Relaxed surfaces of Ta3P (I-4)

Miller indices refer to the conventional cell with roughly a = 10.2 Å, c = 5.0 Å. A slab's termination, or an adsorbate's site, needn't be the most stable one. Unless it was free, the lattice is the bulk crystal's, which may come from another functional.

A (110) slab (8 P and 24 Ta atoms), relaxed in r2SCAN:
32
Lattice="5.0253 0 0 2.5126 7.1894 0 0 0 27.8807" pbc="T T F"
Ta 5.06 3.343 7.669
P 3.725 5.468 7.809
Ta 6.26 5.966 7.8
Ta 1.361 0.816 8.069
P 3.836 1.272 8.334
Ta 2.471 3.452 8.932
Ta 2.516 6.399 10.123
Ta 5.022 4.894 10.218
Ta 5.084 2.211 10.443
Ta 2.547 0.674 10.537
Ta 2.437 3.666 11.67
P 3.81 5.877 12.232
P 3.699 1.697 12.647
Ta 6.311 6.268 12.805
Ta 1.202 1.129 13.041
Ta 4.965 3.793 13.244
Ta 2.452 3.396 14.637
Ta 3.715 6.06 14.84
Ta 3.798 0.922 15.076
P 6.212 5.493 15.234
P 1.297 1.312 15.648
Ta 4.95 3.524 16.211
Ta 5.059 6.516 17.343
Ta 2.571 4.978 17.438
Ta 2.51 2.295 17.662
Ta 5.029 0.791 17.758
Ta 4.984 3.738 18.949
P 6.349 5.917 19.547
Ta 3.874 6.373 19.812
Ta 3.748 1.223 20.081
P 1.212 1.721 20.072
Ta 2.548 3.846 20.212

A (101) slab (12 P and 36 Ta atoms), relaxed in r2SCAN with the first 18 atoms held:
48
Lattice="7.6159 0 0 0.829 7.5706 0 0 0 28.1552" pbc="T T F"
P 7.232 2.494 11.695
Ta 2.331 5.034 12.015
P 3.658 7.269 11.955
Ta 2.114 2.119 12.359
Ta 4.945 3.259 12.489
P 7.666 6.478 13.028
Ta 5.127 5.771 13.385
Ta 7.798 4.047 13.701
Ta 6.937 1.331 13.996
Ta 2.301 6.95 14.144
Ta 4.016 1.044 14.213
Ta 2.98 4.028 14.718
P 1.65 1.873 14.9
Ta 5.496 3.57 15.493
Ta 7.196 6.227 15.585
P 5.574 1.007 16.2
Ta 4.402 6.502 16.155
P 2 5.783 16.46
P 4.479 1.272 7.542
Ta 4.375 6.374 7.561
Ta 3.654 3.632 8.046
Ta 6.552 4.646 8.172
P 0.509 0.795 8.651
Ta 6.708 7.174 8.933
Ta 1.881 5.741 9.002
Ta 2.963 0.755 9.53
Ta 5.814 2.423 9.587
Ta 1.103 3.068 9.674
Ta 4.577 5.484 10.22
P 3.459 3.205 10.5
Ta 7.161 5.064 10.968
Ta 0.384 0.132 11.123
Ta 5.196 0.445 11.599
Ta 0.677 3.541 16.537
Ta 0.494 0.61 16.839
Ta 3.291 1.746 17.028
P 6.035 4.967 17.509
Ta 3.493 4.308 17.878
Ta 6.158 2.565 18.277
Ta 6.076 7.353 18.437
Ta 0.687 5.45 18.687
Ta 3.079 7.156 18.844
Ta 1.367 2.571 19.135
P 7.491 0.502 19.33
Ta 3.933 2.122 19.902
Ta 5.456 4.838 19.955
Ta 2.827 4.718 20.51
P 4.776 7.153 20.68

A (100) slab (12 P and 36 Ta atoms), relaxed in r2SCAN:
48
Lattice="5.0253 0 0 0 10.1674 0 0 0 29.4512" pbc="T T F"
P 1.086 5.642 7.518
Ta 2.493 1.426 7.675
Ta 0.109 8.091 7.976
Ta 3.594 5.563 8.249
Ta 0.067 0.905 8.635
Ta 2.526 9.074 8.836
P 3.759 3.033 9.151
Ta 1.231 3.663 9.154
Ta 1.309 6.535 9.942
P 3.856 7.221 10.062
Ta 2.505 1.032 10.52
Ta 0.094 9.32 10.703
Ta 3.708 4.825 10.988
Ta 4.993 2.231 11.465
P 1.195 4.664 11.665
Ta 2.572 8.291 11.901
Ta 0.038 6.91 12.546
P 3.739 0.339 12.618
Ta 2.493 2.878 12.87
Ta 1.223 0.202 13.295
Ta 2.549 5.931 13.701
Ta 4.983 4.088 13.814
P 1.325 8.042 14.407
Ta 3.839 8.723 14.541
Ta 3.839 1.445 14.91
P 1.325 2.126 15.045
Ta 4.983 6.079 15.637
Ta 2.549 4.236 15.75
Ta 1.223 9.966 16.157
Ta 2.493 7.289 16.581
P 3.739 9.829 16.833
Ta 0.038 3.258 16.906
Ta 2.572 1.876 17.55
P 1.195 5.504 17.787
Ta 4.993 7.936 17.986
Ta 3.708 5.343 18.463
Ta 0.094 0.848 18.748
Ta 2.505 9.136 18.931
P 3.856 2.946 19.389
Ta 1.309 3.632 19.509
Ta 1.231 6.504 20.297
P 3.759 7.134 20.301
Ta 2.526 1.094 20.615
Ta 0.067 9.263 20.817
Ta 3.594 4.604 21.202
Ta 0.109 2.077 21.475
Ta 2.493 8.741 21.776
P 1.086 4.526 21.933
